Relaxed structures from a DFT study of these cases:
- a Ga dangling bond (backed by three N) with added H near the interface of SiO2 on GaN(1-100)
- a Ga dangling bond (backed by three N) near the interface of SiO2 on GaN(1-100)

They can include metastable forms and reference structures, such as a clean host or a free molecule. Learned potentials proposed many of the starting structures, and made any amorphous part.

A periodic cell (Ga80H5N80O70Si35, charge +1), relaxed in r2SCAN:
270
Lattice="12.7344 0 0 0 10.3688 0 -0.7418 0.9081 25.2844" pbc="T T T"
N 10.893 4.714 0.412
Ga 10.905 2.742 0.586
N 4.571 4.85 0.627
Ga 10.932 7.948 0.642
Ga 1.391 8.054 0.6
N 10.852 9.901 0.643
N 1.462 10.043 0.596
Ga 1.403 2.805 0.676
N 7.713 4.622 0.695
N 1.393 4.759 0.665
Ga 7.739 8.027 0.686
Ga 4.592 2.893 0.794
Ga 4.549 8.071 0.796
N 4.621 10.024 0.824
Ga 7.731 2.71 0.938
N 7.698 9.995 0.9
Ga 12.519 0.25 1.484
Ga 9.338 5.374 1.535
Ga 12.478 5.436 1.46
N 12.511 2.2 1.571
Ga 6.169 5.436 1.643
Ga 2.966 5.491 1.586
N 9.344 7.322 1.626
N 12.546 7.387 1.588
Ga 9.347 0.222 1.714
Ga 2.984 0.293 1.682
N 2.98 2.244 1.679
N 9.405 2.166 1.723
N 2.918 7.431 1.672
N 6.159 7.379 1.679
Ga 6.147 0.277 1.828
N 6.111 2.216 1.829
N 12.501 4.799 3.349
Ga 12.509 2.836 3.405
N 2.966 4.822 3.434
N 9.347 4.787 3.418
Ga 12.528 8.021 3.416
N 12.526 9.985 3.373
Ga 9.37 2.834 3.512
Ga 2.965 2.866 3.493
N 6.149 4.812 3.491
Ga 2.939 8.037 3.492
Ga 6.155 8.01 3.51
Ga 9.35 7.982 3.457
N 9.351 9.939 3.524
N 2.963 9.993 3.497
Ga 6.146 2.863 3.598
N 6.146 9.958 3.607
Ga 1.347 5.439 4.33
Ga 10.943 5.433 4.339
Ga 7.766 0.239 4.441
Ga 10.961 0.239 4.368
Ga 1.352 0.264 4.359
Ga 4.537 0.26 4.448
N 1.354 2.22 4.38
N 7.773 2.198 4.445
N 10.96 2.195 4.412
Ga 7.765 5.431 4.38
Ga 4.544 5.453 4.392
N 1.35 7.391 4.414
N 4.536 7.398 4.42
N 7.76 7.375 4.413
N 10.958 7.383 4.399
N 4.534 2.213 4.456
Ga 10.936 2.849 6.229
Ga 1.364 2.854 6.21
N 1.358 4.811 6.198
N 4.552 4.807 6.238
N 7.756 4.796 6.231
N 10.935 4.807 6.207
Ga 1.378 8.032 6.232
Ga 7.745 8.019 6.237
Ga 10.949 8.033 6.229
N 1.365 9.986 6.212
N 10.951 9.98 6.225
Ga 7.758 2.842 6.261
Ga 4.549 2.853 6.266
Ga 4.544 8.031 6.252
N 4.541 9.979 6.271
N 7.754 9.969 6.272
Ga -0.206 0.273 7.13
N 2.945 2.209 7.148
Ga 2.95 5.446 7.134
Ga 6.157 5.436 7.145
Ga 9.345 5.425 7.148
Ga 9.355 10.622 7.138
Ga 2.948 0.256 7.157
N 6.158 2.205 7.164
N 9.353 2.203 7.178
N 12.517 2.218 7.156
Ga 12.518 5.429 7.151
N -0.203 7.401 7.243
N 2.949 7.4 7.203
N 6.141 7.387 7.164
N 9.358 7.383 7.157
Ga 6.145 10.618 7.154
H 11.229 7.037 8.95
Ga -0.223 2.837 8.983
Ga 6.156 2.847 8.989
Ga 9.322 2.817 9.015
Ga 2.963 2.854 8.965
N -0.242 4.805 9.011
N 2.944 4.81 8.972
N 6.158 4.798 8.989
N 9.329 4.77 8.998
Ga 6.12 8.024 8.998
Ga 9.251 8.065 8.953
Ga 0.04 8.158 9.021
N -0.185 10.03 8.991
N 2.956 9.981 8.993
N 6.138 9.972 8.981
N 9.341 9.993 8.985
Ga 2.994 8.037 9.053
N 1.372 2.205 9.87
N 4.559 2.193 9.869
N 10.926 2.208 9.949
Ga 4.551 5.441 9.88
Ga 7.747 5.4 9.938
Ga 1.365 5.454 9.917
N 10.879 7.316 9.877
N 7.729 7.356 9.862
Ga 4.553 10.605 9.914
Ga 7.718 10.636 9.878
Ga 10.938 10.619 9.9
N 7.729 2.214 9.957
Ga 10.885 5.261 10.008
N 4.551 7.391 9.99
Ga 1.41 10.63 9.958
N 1.43 7.406 10.098
Ga 7.766 8.031 11.644
Ga 4.552 2.847 11.671
Ga 1.382 2.877 11.654
N 1.362 4.838 11.726
N 4.559 4.804 11.683
N 10.961 9.927 11.699
N 4.535 9.962 11.733
N 7.721 9.973 11.67
Ga 7.709 2.828 11.822
Ga 10.941 2.815 11.809
N 7.784 4.771 11.799
N 10.905 4.766 11.847
Ga 10.996 8 11.796
N 1.396 9.936 11.763
Ga 4.58 8.028 11.856
Ga 1.447 8.021 12.049
N 2.952 2.227 12.529
N -0.158 2.135 12.623
N 6.253 7.33 12.61
N 9.345 7.407 12.61
Ga 9.325 10.564 12.582
N 6.089 2.138 12.724
N 9.333 2.124 12.65
Ga 2.99 5.413 12.669
Ga 6.143 5.375 12.661
Ga -0.191 10.542 12.695
Ga 6.137 10.547 12.676
Ga 2.972 10.62 12.737
Ga -0.201 5.351 12.774
Ga 9.328 5.422 12.83
N -0.228 7.31 12.895
N 3.107 7.37 13.118
H 9.359 2.382 13.64
Si 2.895 2.86 14.178
O 2.871 4.447 14.165
O 5.989 4.407 14.187
Si 9.236 8.159 14.24
O 6.115 9.532 14.194
O 9.193 9.753 14.177
H 2.886 10.267 14.208
Si 0.037 2.742 14.267
Si 5.761 2.833 14.337
O -0.187 4.325 14.27
Si 6.382 7.959 14.258
O -0.226 9.6 14.26
Si 12.163 8.061 14.523
O 9.457 5.029 14.595
O 1.511 2.282 14.791
O 4.276 2.351 14.828
O 5.222 7.069 14.948
Si 3.644 7.479 14.914
O 7.848 7.574 14.86
O 10.618 7.717 14.921
O 11.644 1.902 15.058
O 6.684 2.138 15.425
O 3.704 8.918 15.694
O 0.183 7.368 15.755
O 2.865 6.44 15.863
Si 9.352 4.702 16.172
O 7.891 4.127 16.515
Si 11.362 2.28 16.607
O 10.377 3.527 16.592
Si 7.273 2.685 16.827
O 8.258 1.466 17.131
O 9.612 5.875 17.246
O 0.034 2.715 17.256
Si 3.906 9.172 17.306
O 10.779 1.02 17.425
Si 0.108 7.584 17.383
Si 2.797 6.412 17.501
O 0.412 9.164 17.556
O 2.8 10.302 17.662
O 1.252 6.584 17.945
O 3.638 7.713 17.978
O 5.299 9.637 18.011
O 6.292 2.925 18.067
Si 9.357 1.071 18.207
O 3.433 5.094 18.177
O 11.482 7.293 18.178
Si 1.436 9.991 18.484
Si 10.121 6.541 18.627
Si 0.428 2.507 18.811
O 9.02 10.023 18.819
O 0.802 0.965 19.068
O 1.642 3.467 19.117
O 8.941 7.511 19.141
O 9.4 2.244 19.324
O 4.148 2.785 19.38
Si 3.109 4.01 19.352
Si 5.735 2.549 19.528
Si 5.633 9.843 19.616
O 11.937 2.941 19.747
O 1.82 8.999 19.674
O 6.052 1.013 19.868
O 10.442 5.6 19.929
Si 8.55 8.894 19.856
O 6.935 8.967 20.062
Si 10.586 2.395 20.424
O 4.303 9.55 20.518
O 6.38 3.432 20.731
O 3.145 4.65 20.826
Si 2.906 8.763 20.829
O 10.884 0.907 20.949
O 3.287 7.214 20.886
O 8.165 5.338 21.152
O 5.479 5.842 21.219
O 9.42 9.088 21.227
Si 9.765 5.082 21.32
O 10.085 3.498 21.485
Si 6.687 4.801 21.532
Si 3.878 5.885 21.521
O 12.057 8.983 21.774
Si 10.712 9.908 21.792
O 2.063 9.14 22.146
O 10.35 5.77 22.703
Si 0.582 9.288 22.786
O 3.481 5.807 23.102
O 0.317 10.877 23.108
O 6.694 4.688 23.159
O 10.535 10.429 23.309
O 2.631 0.899 23.841
O 8.215 11.054 23.82
O 8.27 6.615 23.942
O 5.431 11.084 23.885
Si 9.877 6.475 24.092
O 5.629 6.834 24.133
Si 6.897 5.863 24.242
O 0.545 8.431 24.155
Si 9.749 1.046 24.277
Si 1.096 1.297 24.25
O 10.097 2.61 24.361
O 0.786 2.861 24.36
Si 4.036 6.637 24.359
O 10.442 7.935 24.365
Si 6.864 1.183 24.538
Si 4.032 1.314 24.493
O 4.079 2.91 24.539
O 3.47 8.117 24.516
H 7.055 8.736 24.465
O 6.959 2.755 24.66
H 0.683 6.007 24.983

A periodic cell (Ga80H5N80O70Si35, charge +1), relaxed in r2SCAN:
270
Lattice="12.7344 0 0 0 10.3688 0 -0.7418 0.9081 25.2844" pbc="T T T"
N 10.904 4.708 0.404
Ga 10.918 2.736 0.578
N 4.582 4.843 0.623
Ga 10.947 7.943 0.628
Ga 1.412 8.047 0.589
N 10.865 9.895 0.637
N 1.479 10.035 0.593
Ga 1.419 2.799 0.67
N 7.721 4.612 0.69
N 1.409 4.752 0.658
Ga 7.749 8.021 0.677
Ga 4.603 2.886 0.792
Ga 4.564 8.065 0.802
N 4.636 10.017 0.826
Ga 7.741 2.702 0.933
N 7.71 9.988 0.898
Ga 12.492 5.428 1.448
Ga 12.536 0.245 1.475
Ga 9.347 5.365 1.521
N 12.524 2.194 1.563
Ga 6.179 5.426 1.637
Ga 2.979 5.484 1.585
N 9.353 7.315 1.612
N 12.564 7.379 1.569
Ga 9.36 0.217 1.704
Ga 2.998 0.286 1.683
N 2.993 2.236 1.679
N 9.417 2.16 1.717
N 2.933 7.425 1.674
N 6.179 7.371 1.688
Ga 6.162 0.269 1.83
N 6.123 2.207 1.829
N 12.515 4.795 3.338
Ga 12.527 2.833 3.397
N 2.979 4.814 3.431
N 9.354 4.781 3.408
Ga 9.367 7.98 3.434
Ga 12.562 8.016 3.387
N 12.542 9.979 3.364
Ga 9.38 2.828 3.505
Ga 2.976 2.858 3.494
N 6.159 4.805 3.487
Ga 2.956 8.031 3.496
Ga 6.168 8.001 3.514
N 9.365 9.933 3.517
N 2.979 9.987 3.499
Ga 6.155 2.853 3.598
N 6.165 9.948 3.613
Ga 10.979 0.251 4.347
Ga 1.361 5.436 4.328
Ga 10.955 5.418 4.326
N 10.976 7.374 4.35
Ga 7.787 0.229 4.441
Ga 1.365 0.257 4.363
N 1.365 2.213 4.376
N 7.785 2.183 4.443
N 10.973 2.196 4.398
Ga 4.553 5.443 4.395
Ga 7.774 5.414 4.369
N 1.366 7.388 4.411
N 4.557 7.39 4.429
N 7.796 7.364 4.436
Ga 4.551 0.252 4.454
N 4.546 2.205 4.457
Ga 11.05 8.092 6.115
Ga 1.37 2.844 6.211
Ga 10.955 2.825 6.223
N 1.364 4.801 6.186
N 4.557 4.8 6.238
N 7.734 4.773 6.213
N 10.934 4.788 6.188
Ga 1.39 8.025 6.245
Ga 7.701 8.035 6.223
N 1.374 9.98 6.211
N 10.963 10.003 6.207
Ga 4.552 2.844 6.271
Ga 7.757 2.811 6.262
Ga 4.548 8.022 6.266
N 4.556 9.969 6.276
N 7.782 9.951 6.286
N 2.952 2.202 7.147
Ga 9.32 5.287 7.13
Ga 2.949 5.436 7.14
Ga 12.523 5.428 7.138
Ga -0.187 0.258 7.162
N -0.209 2.207 7.157
N 6.163 2.194 7.169
N 9.36 2.206 7.183
Ga 6.151 5.42 7.157
N 9.497 7.332 7.229
N -0.209 7.394 7.193
N 2.962 7.389 7.206
N 6.173 7.377 7.182
Ga 2.954 10.617 7.165
Ga 6.15 10.611 7.174
Ga 9.379 10.622 7.163
H 10.351 7.022 7.718
Ga 2.954 2.844 8.972
Ga 6.157 2.848 9
Ga 9.338 2.83 9.038
Ga -0.225 2.851 8.986
N -0.233 4.811 8.985
N 2.946 4.802 8.971
N 6.163 4.802 8.994
N 9.341 4.787 8.996
Ga 6.123 8.028 9.029
N -0.211 9.981 8.99
N 2.95 9.978 8.993
N 6.141 9.973 8.993
N 9.344 10.014 9.004
Ga -0.181 8.038 9.064
Ga 2.947 8.034 9.066
Ga 9.316 8.104 9.122
N 1.363 2.188 9.863
N 4.559 2.192 9.868
N 10.933 2.216 9.948
Ga 4.546 5.445 9.885
Ga 7.757 5.407 9.949
Ga 1.362 5.464 9.913
N 7.738 7.366 9.888
Ga 1.377 10.593 9.947
Ga 4.539 10.603 9.921
Ga 10.955 10.633 9.931
Ga 7.715 10.652 9.9
N 7.732 2.228 9.963
Ga 10.921 5.417 9.963
N 4.538 7.396 9.988
N 10.934 7.384 9.951
N 1.387 7.409 10.079
Ga 1.37 2.877 11.646
Ga 4.544 2.852 11.673
N 1.351 4.84 11.719
N 4.553 4.809 11.683
Ga 7.752 8.044 11.685
N 4.524 9.965 11.736
N 7.714 9.988 11.686
N 10.941 9.96 11.734
Ga 7.704 2.845 11.835
Ga 10.936 2.86 11.795
N 7.778 4.787 11.803
N 10.898 4.807 11.805
Ga 10.957 8.011 11.798
N 1.377 9.94 11.765
Ga 4.56 8.032 11.864
Ga 1.406 8.021 12.033
N 2.942 2.232 12.524
N -0.17 2.154 12.617
N 6.233 7.339 12.627
Ga 9.32 10.593 12.613
N 6.08 2.147 12.725
N 9.331 2.157 12.654
Ga 2.973 5.42 12.663
Ga 6.135 5.384 12.667
N 9.314 7.429 12.661
Ga -0.207 10.556 12.71
Ga 2.952 10.622 12.732
Ga 6.122 10.555 12.686
Ga -0.219 5.376 12.762
Ga 9.334 5.447 12.825
N -0.249 7.328 12.917
N 3.088 7.374 13.115
H 9.362 2.432 13.639
Si 2.886 2.868 14.172
O 5.985 4.413 14.192
O 2.874 4.455 14.161
O 6.085 9.542 14.203
O 9.154 9.78 14.204
H 2.876 10.28 14.206
Si 0.027 2.764 14.255
Si 5.75 2.84 14.338
O -0.199 4.347 14.259
Si 6.359 7.969 14.28
Si 9.211 8.185 14.276
O -0.231 9.619 14.278
Si 12.147 8.08 14.533
O 9.466 5.026 14.589
O 1.499 2.3 14.785
O 4.265 2.357 14.826
Si 3.619 7.482 14.911
O 7.821 7.6 14.902
O 5.198 7.075 14.96
O 10.6 7.755 14.952
O 11.636 1.924 15.052
O 6.674 2.14 15.424
O 3.676 8.924 15.691
O 0.166 7.382 15.767
O 2.838 6.447 15.864
Si 9.359 4.707 16.167
O 7.899 4.123 16.506
Si 11.367 2.291 16.604
O 10.388 3.543 16.61
Si 7.275 2.685 16.82
O 8.256 1.462 17.125
O 9.606 5.885 17.24
O 0.044 2.713 17.253
Si 3.893 9.177 17.3
O 10.782 1.029 17.42
Si 0.094 7.598 17.39
Si 2.78 6.422 17.501
O 0.397 9.178 17.571
O 2.793 10.31 17.666
O 1.238 6.598 17.956
O 3.627 7.72 17.976
O 5.29 9.639 18.002
O 6.298 2.932 18.062
Si 9.359 1.066 18.196
O 3.418 5.104 18.176
O 11.47 7.305 18.191
Si 1.431 10.001 18.489
Si 10.113 6.541 18.623
Si 0.426 2.514 18.811
O 9.032 10.01 18.8
O 0.806 0.976 19.082
O 1.63 3.483 19.133
O 8.929 7.501 19.15
O 9.389 2.228 19.326
Si 3.104 4.015 19.346
O 4.14 2.787 19.355
Si 5.726 2.553 19.515
Si 5.63 9.847 19.605
O 11.924 2.946 19.735
O 1.817 9.008 19.679
Si 8.551 8.895 19.847
O 6.041 1.017 19.86
O 10.437 5.59 19.921
O 6.937 8.979 20.053
Si 10.582 2.389 20.416
O 4.308 9.543 20.515
O 6.363 3.437 20.724
O 3.164 4.641 20.826
Si 2.909 8.761 20.822
O 10.897 0.906 20.946
O 3.28 7.208 20.874
O 8.164 5.332 21.151
O 5.485 5.856 21.223
O 9.424 9.093 21.218
Si 9.764 5.073 21.31
O 10.079 3.489 21.482
Si 6.683 4.8 21.526
Si 3.883 5.887 21.515
O 12.065 8.979 21.769
Si 10.72 9.905 21.782
O 2.075 9.131 22.148
O 10.353 5.761 22.694
Si 0.591 9.28 22.779
O 3.485 5.812 23.098
O 0.329 10.869 23.107
O 6.691 4.681 23.155
O 10.546 10.422 23.303
O 2.646 0.889 23.841
O 8.227 11.045 23.819
O 8.276 6.607 23.941
O 5.443 11.075 23.884
Si 9.884 6.467 24.08
O 5.638 6.832 24.135
O 0.554 8.42 24.148
Si 1.111 1.289 24.246
Si 6.902 5.854 24.236
Si 9.762 1.039 24.27
O 10.108 2.604 24.355
O 0.803 2.853 24.357
Si 4.045 6.635 24.356
O 10.448 7.927 24.354
Si 6.876 1.176 24.534
Si 4.046 1.306 24.493
O 4.093 2.901 24.539
O 3.483 8.115 24.522
H 7.053 8.733 24.455
O 6.973 2.748 24.656
H 0.702 6 24.977

A periodic cell (Ga80H5N80O70Si35, charge -1), relaxed in r2SCAN:
270
Lattice="12.7344 0 0 0 10.3688 0 -0.7418 0.9081 25.2844" pbc="T T T"
N 10.891 4.715 0.41
Ga 10.905 2.742 0.599
N 4.577 4.853 0.628
Ga 1.392 8.052 0.615
N 10.85 9.902 0.645
N 1.464 10.043 0.599
Ga 1.404 2.804 0.69
N 7.712 4.625 0.699
N 1.396 4.757 0.666
Ga 10.932 7.946 0.654
Ga 7.738 8.027 0.69
Ga 4.594 2.895 0.809
Ga 4.549 8.072 0.81
N 4.624 10.027 0.826
N 7.698 9.998 0.9
Ga 7.733 2.713 0.954
Ga 12.52 0.246 1.504
Ga 12.481 5.432 1.475
N 12.51 2.196 1.571
Ga 9.339 5.374 1.557
Ga 2.969 5.489 1.599
N 9.339 7.322 1.619
N 12.547 7.386 1.585
Ga 9.346 0.224 1.729
Ga 2.986 0.291 1.7
N 2.983 2.241 1.681
N 9.406 2.169 1.729
Ga 6.168 5.438 1.667
N 2.92 7.431 1.673
N 6.162 7.381 1.679
Ga 6.149 0.279 1.842
N 6.112 2.219 1.837
N 12.497 4.792 3.336
Ga 12.511 2.831 3.419
N 2.976 4.816 3.423
N 9.349 4.786 3.423
Ga 12.529 8.009 3.433
N 12.523 9.974 3.372
Ga 9.373 2.835 3.531
Ga 2.964 2.862 3.508
N 6.149 4.813 3.501
Ga 2.94 8.027 3.512
Ga 6.159 8.008 3.523
Ga 9.347 7.979 3.464
N 9.348 9.938 3.523
N 2.969 9.985 3.499
Ga 6.146 2.865 3.618
N 6.149 9.959 3.609
Ga 1.35 5.421 4.335
Ga 1.351 0.245 4.374
Ga 10.96 0.238 4.384
N 1.355 2.193 4.365
N 7.774 2.196 4.449
N 10.962 2.194 4.413
Ga 4.535 5.448 4.427
Ga 7.767 5.431 4.401
Ga 10.953 5.424 4.371
N 1.353 7.378 4.413
N 4.546 7.394 4.414
N 7.762 7.376 4.418
N 10.947 7.375 4.376
Ga 7.769 0.237 4.46
Ga 4.54 0.263 4.463
N 4.534 2.216 4.461
N 1.36 4.743 6.133
Ga 1.359 2.817 6.215
Ga 10.952 2.851 6.25
N 7.76 4.792 6.235
N 10.962 4.802 6.217
Ga 10.929 8.025 6.221
N 1.365 9.971 6.209
N 10.934 9.978 6.215
Ga 7.765 2.842 6.278
Ga 4.536 2.864 6.286
N 4.529 4.813 6.259
Ga 1.366 8.012 6.266
Ga 4.564 8.033 6.258
Ga 7.755 8.013 6.264
N 4.556 9.982 6.268
N 7.756 9.967 6.278
N 2.947 2.175 7.145
N 6.158 2.204 7.166
N 9.356 2.2 7.185
N 12.516 2.169 7.155
Ga 6.147 5.425 7.155
Ga 9.371 5.419 7.156
Ga -0.133 5.457 7.218
Ga 2.861 5.461 7.21
N 2.995 7.433 7.178
N 6.154 7.377 7.167
N 9.353 7.372 7.155
N 12.48 7.431 7.174
Ga 2.948 10.596 7.164
Ga 6.149 10.617 7.166
Ga 9.36 10.615 7.161
Ga 12.521 10.59 7.159
H 1.358 6.122 8.135
Ga -0.245 2.795 8.99
Ga 2.973 2.797 8.976
Ga 6.164 2.836 8.998
Ga 9.339 2.83 9.028
N 3.036 4.71 9.013
N 12.426 4.706 9.033
N 6.184 4.787 8.996
N 9.332 4.778 9
Ga 6.139 8.006 9.007
Ga 9.371 8.005 8.987
N -0.211 9.957 8.997
N 2.956 9.964 8.997
N 6.146 9.956 8.984
N 9.347 9.96 8.989
Ga -0.169 8.003 9.054
Ga 2.943 8.014 9.058
Ga 1.366 5.476 9.78
N 1.365 2.151 9.859
N 4.582 2.153 9.88
Ga 4.576 5.419 9.888
Ga 7.765 5.402 9.94
N 7.763 7.355 9.867
Ga 1.375 10.565 9.947
Ga 4.552 10.574 9.914
Ga 7.735 10.616 9.878
Ga 10.938 10.588 9.916
N 7.737 2.201 9.96
N 10.909 2.165 9.957
Ga 10.907 5.389 9.962
N 4.549 7.377 9.985
N 10.951 7.352 9.953
N 1.403 7.436 10.139
Ga 1.371 2.889 11.612
Ga 7.77 8.027 11.649
Ga 4.55 2.842 11.662
N 1.354 4.849 11.665
N 4.574 4.798 11.7
N 4.527 9.948 11.739
N 10.944 9.941 11.737
N 7.717 9.973 11.681
Ga 7.709 2.828 11.818
Ga 10.931 2.842 11.778
N 7.783 4.771 11.807
N 10.889 4.789 11.821
Ga 4.567 8.014 11.847
Ga 10.958 7.993 11.772
N 1.381 9.947 11.785
Ga 1.407 8.024 12.027
N 2.942 2.237 12.516
N -0.168 2.153 12.611
Ga 2.962 5.413 12.618
N 6.248 7.331 12.623
Ga 9.322 10.576 12.597
N 6.085 2.135 12.733
N 9.33 2.14 12.654
Ga -0.205 5.369 12.719
Ga 6.147 5.374 12.668
N 9.318 7.416 12.661
Ga 6.128 10.54 12.671
Ga -0.209 10.551 12.702
Ga 2.956 10.625 12.726
Ga 9.338 5.434 12.818
N -0.25 7.322 12.919
N 3.101 7.365 13.123
H 9.357 2.415 13.638
O 2.87 4.467 14.14
Si 0.033 2.776 14.233
Si 2.884 2.88 14.152
O -0.191 4.357 14.245
O 6.011 4.406 14.207
O 6.094 9.537 14.204
O 9.161 9.772 14.201
H 2.905 10.307 14.208
Si 5.751 2.837 14.332
Si 6.372 7.964 14.265
Si 9.216 8.176 14.264
O -0.243 9.617 14.285
Si 12.143 8.072 14.516
O 9.453 5.03 14.602
O 1.501 2.315 14.784
O 4.26 2.377 14.826
Si 3.631 7.466 14.888
O 7.828 7.598 14.906
O 5.214 7.077 14.968
O 10.6 7.748 14.961
O 11.645 1.944 15.054
O 6.654 2.137 15.444
O 3.673 8.905 15.692
O 0.166 7.382 15.763
O 2.857 6.437 15.867
Si 9.353 4.713 16.17
O 7.898 4.125 16.529
Si 11.371 2.307 16.597
O 10.387 3.555 16.627
Si 7.261 2.692 16.826
O 8.241 1.47 17.148
O 0.042 2.724 17.267
O 9.596 5.886 17.257
Si 3.895 9.165 17.29
O 10.781 1.046 17.417
Si 0.097 7.593 17.377
Si 2.787 6.42 17.494
O 0.396 9.173 17.577
O 2.798 10.301 17.667
O 1.244 6.597 17.951
O 3.631 7.716 17.986
O 5.289 9.636 18.003
O 6.288 2.946 18.075
Si 9.363 1.084 18.199
O 3.42 5.104 18.186
O 11.48 7.297 18.194
Si 1.435 9.994 18.487
Si 10.116 6.546 18.629
Si 0.428 2.511 18.818
O 9.042 10.031 18.817
O 0.81 0.972 19.079
O 1.637 3.474 19.142
O 8.941 7.519 19.155
O 9.399 2.247 19.33
O 4.142 2.798 19.389
Si 3.102 4.024 19.36
Si 5.73 2.56 19.529
Si 5.627 9.85 19.602
O 1.821 9.007 19.682
O 11.938 2.946 19.757
O 6.042 1.02 19.858
O 10.435 5.604 19.935
Si 8.556 8.909 19.854
O 6.94 8.987 20.051
Si 10.585 2.399 20.427
O 4.307 9.555 20.518
O 6.375 3.432 20.741
O 3.142 4.661 20.835
Si 2.908 8.771 20.832
O 3.293 7.223 20.894
O 10.888 0.913 20.952
O 8.161 5.336 21.155
O 5.478 5.843 21.221
O 9.419 9.103 21.23
Si 9.762 5.087 21.327
O 10.083 3.502 21.489
Si 6.684 4.801 21.544
Si 3.879 5.894 21.533
O 12.059 8.994 21.779
Si 10.713 9.918 21.801
O 2.065 9.148 22.148
O 10.35 5.775 22.705
Si 0.585 9.298 22.796
O 3.479 5.816 23.11
O 0.323 10.887 23.111
O 6.689 4.685 23.165
O 10.535 10.442 23.312
O 2.634 0.908 23.842
O 8.214 11.063 23.819
O 8.267 6.606 23.93
O 5.432 11.097 23.884
Si 9.873 6.476 24.103
O 5.632 6.832 24.12
O 0.548 8.438 24.158
Si 9.747 1.051 24.291
Si 1.099 1.3 24.265
Si 6.896 5.86 24.254
O 10.092 2.616 24.363
O 0.787 2.864 24.364
Si 4.041 6.642 24.372
O 10.429 7.942 24.361
Si 6.865 1.189 24.548
Si 4.034 1.32 24.505
O 4.079 2.916 24.545
O 3.484 8.125 24.516
H 7.045 8.745 24.464
O 6.962 2.762 24.669
H 0.686 6.005 24.985
